Relaxed point defects in EuGdPd2P2 (P63/mmc)

Each is one defect in a periodic cell, named by the atoms that it adds and removes. Nearby atoms may have rearranged, and its site needn't be the most stable one. Unless it was free, the lattice is the bulk crystal's, which may come from another functional.

One interstitial H atom (Eu8Gd8HP16Pd16, net moment 0.2 μB), relaxed in r2SCAN with the lattice free:
49
Lattice="-8.3037 0 0 20.7594 -7.2055 0 -20.7594 0 16.0709" pbc="T T T"
P 14.535 -5.995 2.026
P 0.006 -2.386 2.033
P 4.152 -2.386 2.033
P 10.383 -5.988 2.056
Pd 4.157 -4.787 2.102
Pd 8.305 -4.787 2.102
Pd -6.225 -1.185 2.079
Pd -2.073 -1.183 2.099
Gd 8.307 -7.191 3.993
Gd 12.459 -7.191 3.993
Gd -2.073 -3.581 3.993
Gd 2.079 -3.581 3.993
P 6.231 -5.988 5.929
Pd 0.005 -4.787 5.884
Pd 4.153 -4.787 5.884
Pd -10.377 -1.185 5.907
Pd -6.225 -1.183 5.887
P 2.079 -5.995 5.959
P -8.304 -2.386 5.953
P -4.146 -2.386 5.953
Eu 4.174 -7.178 8.008
Eu 8.288 -7.178 8.008
Eu -6.225 -3.586 7.989
Eu -2.073 -3.611 8.007
P -4.166 -4.777 10.009
P 0.02 -4.777 10.009
P -14.528 -1.202 10.006
Pd 2.079 -5.993 10.128
Pd -12.451 -2.386 10.128
Pd -8.303 -2.386 10.128
P -10.377 -1.184 10.058
Pd -2.073 -5.988 10.163
Gd -0.003 -7.189 12.028
Gd 4.161 -7.189 12.028
H -2.073 -5.982 12.028
Gd -10.377 -3.593 12.028
Gd -6.225 -3.59 12.028
Pd -6.225 -5.993 13.928
Pd -2.073 -5.988 13.894
Pd -16.606 -2.386 13.928
Pd -12.451 -2.386 13.928
P -12.47 -4.777 14.047
P -8.283 -4.777 14.047
P -18.68 -1.184 13.999
P -22.832 -1.202 14.051
Eu -8.32 -7.178 16.048
Eu -4.129 -7.178 16.048
Eu -10.377 -3.611 16.049
Eu -14.528 -3.586 16.068
